Relaxed structures: R-3m Ba3V2O8(01-12) on P42/mnm SnO2(100)

1 cell of Ba3V2O8(01-12) on 3 of SnO2(100), with [2-1-10] along [01-1]; the film is strained by +3.2% and −1.8% in the plane and −0.3% along its normal. The learned potential PET-MAD placed the film on the substrate, for up to three pairs of terminations. DFT then relaxed up to 6 Å on each side of the interface, with the rest of the substrate held and the rest of the film rigid, and the same atoms of each slab alone.

The interface (12 Ba, 80 O, 24 Sn and 8 V atoms), relaxed in r2SCAN+rVV10:
124
Lattice="3.2048 4.7519 0 -6.4097 4.7519 0 0 0 51.2" pbc="T T F"
O -0.001 1.725 6.835
O -3.206 6.477 6.835
O -0.001 6.477 6.835
Sn -1.603 2.321 7.869
Sn -4.808 7.073 7.869
Sn -1.603 7.073 7.869
O -3.205 3.425 8.728
O 0 3.425 8.728
O -3.205 8.177 8.728
O -4.809 5.725 9.386
O -1.604 5.725 9.386
O 1.601 5.725 9.386
Sn -0.001 0.005 10.271
Sn -3.206 4.757 10.271
Sn -0.001 4.757 10.271
O -4.809 3.822 11.178
O -1.604 3.822 11.178
O 1.601 3.822 11.178
O 0 1.451 11.73
O -3.205 6.203 11.73
O 0 6.203 11.73
Sn -1.602 2.376 12.643
Sn 1.602 2.376 12.643
Sn -1.602 7.128 12.643
O -3.205 3.299 13.566
O 0 3.3 13.566
O -3.205 8.052 13.566
O -4.807 5.676 14.095
O -1.602 5.676 14.095
O 1.602 5.676 14.095
Sn 0 0 15.019
Sn -3.205 4.752 15.019
Sn 0 4.752 15.019
O -4.807 3.828 15.942
O -1.602 3.828 15.942
O 1.602 3.828 15.942
O 0 1.452 16.471
O -3.205 6.204 16.471
O 0 6.204 16.471
Sn -1.602 2.376 17.395
Sn 1.602 2.376 17.395
Sn -1.602 7.128 17.395
O -3.205 3.299 18.318
O 0 3.3 18.318
O -3.205 8.052 18.318
O -4.807 5.676 18.847
O -1.602 5.676 18.847
O 1.602 5.676 18.847
Sn 0 0 19.771
Sn -3.205 4.752 19.771
Sn 0 4.752 19.771
O -4.809 3.843 20.705
O -1.599 3.819 20.674
O 1.604 3.815 20.671
O -0.018 1.442 21.21
O -0.021 6.209 21.229
O -3.161 6.185 21.251
Sn -1.628 2.386 22.135
Sn -4.798 7.088 22.086
Sn -1.58 7.167 22.193
O 0.023 3.29 22.989
O -3.188 3.416 23.04
O -3.241 8.063 23.05
O 1.573 5.706 23.577
O -4.84 5.801 23.664
O -1.515 5.831 23.754
Sn 0.005 4.574 24.495
Sn 3.182 4.734 24.485
Sn -3.188 4.832 24.608
O -1.587 3.81 25.413
O -4.875 3.969 25.446
O 1.606 4.361 25.72
O -3.115 5.999 26.251
Ba -0.703 6.988 27.058
O 0.834 1.849 27.54
V -4.08 5.931 27.76
O -4.364 4.416 28.51
O -0.38 4.923 28.588
Ba 2.297 4.72 28.698
O -1.948 2.482 28.799
O -3.146 6.884 28.843
V -0.987 3.668 29.582
O 0.307 2.942 30.42
Ba -0.805 7.123 30.604
O -2.011 4.419 30.74
O -3.03 8.901 31.129
Ba -4.21 6.113 31.348
O 1.1 5.707 31.717
V 2.38 4.816 32.372
O -3.656 3.837 33.012
O -2.041 6.308 33.054
Ba -0.955 3.711 33.194
O 0.134 1.12 33.344
O 1.743 3.595 33.388
V -1.087 7.367 34.028
O 0.194 6.531 34.771
Ba -4.121 6.079 35.056
O -2.093 8.031 35.243
O 0.05 3.055 35.65
Ba 2.083 5.009 35.843
O -2.231 4.563 36.139
V -0.949 3.721 36.871
O -3.78 7.493 37.511
O -5.37 5.213 37.553
Ba -1.08 7.368 37.693
O 0.01 4.777 37.843
O -1.587 2.5 37.887
V -4.416 6.271 38.527
O -3.157 5.402 39.258
Ba 2.148 4.973 39.617
O 0.994 2.229 39.729
O -0.123 6.652 40.174
Ba -1.254 3.925 40.293
O -2.325 8.263 40.702
V -1.067 7.362 41.424
O -0.805 1.857 42.038
Ba -4.439 6.169 42.072
O -3.244 3.698 42.259
O 1.076 4.078 42.259
O -1.715 6.068 42.351
V 1.992 5.308 43.123
O -6.124 4.776 43.651
Ba -1.096 3.985 43.817
O 1.005 5.876 44.374

The strained slab of R-3m Ba3V2O8(01-12) alone (12 Ba, 32 O and 8 V atoms), relaxed in r2SCAN+rVV10:
52
Lattice="3.2048 4.7519 0 -6.4097 4.7519 0 0 0 32" pbc="T T F"
O -3.17 5.044 7.079
Ba -0.867 7.199 7.612
O 0.872 1.584 7.809
V -4.044 5.783 8.325
O -0.327 5.042 9.098
O -3.067 7.028 9.102
O -1.997 2.652 9.198
Ba 2.389 4.914 9.391
O -4.448 4.546 9.481
V -0.969 3.749 10.03
O 0.293 2.857 10.761
Ba -0.788 7.154 11.146
O -1.918 4.463 11.275
O -3.04 8.844 11.729
Ba -4.189 6.114 11.833
O 1.128 5.697 12.19
V 2.377 4.82 12.927
O -3.659 3.841 13.567
O -2.044 6.312 13.609
Ba -0.958 3.715 13.748
O 0.131 1.124 13.899
O 1.74 3.599 13.943
V -1.09 7.371 14.583
O 0.19 6.535 15.326
Ba -4.124 6.083 15.611
O -2.096 8.035 15.798
O 0.047 3.059 16.205
Ba 2.08 5.012 16.398
O -2.234 4.566 16.694
V -0.953 3.724 17.426
O -5.373 5.216 18.108
O -3.784 7.497 18.066
Ba -1.083 7.371 18.248
O -1.59 2.503 18.442
O 0.006 4.781 18.398
V -4.419 6.275 19.082
O -3.161 5.405 19.812
Ba 2.144 4.977 20.172
O 0.991 2.233 20.284
O -0.126 6.656 20.729
Ba -1.257 3.929 20.848
O -2.329 8.267 21.257
V -1.07 7.366 21.979
O -0.808 1.86 22.592
Ba -4.443 6.173 22.627
O -3.247 3.702 22.814
O 1.073 4.082 22.814
O -1.718 6.072 22.906
V 1.989 5.312 23.677
O -6.128 4.78 24.206
Ba -1.099 3.989 24.371
O 1.002 5.88 24.929
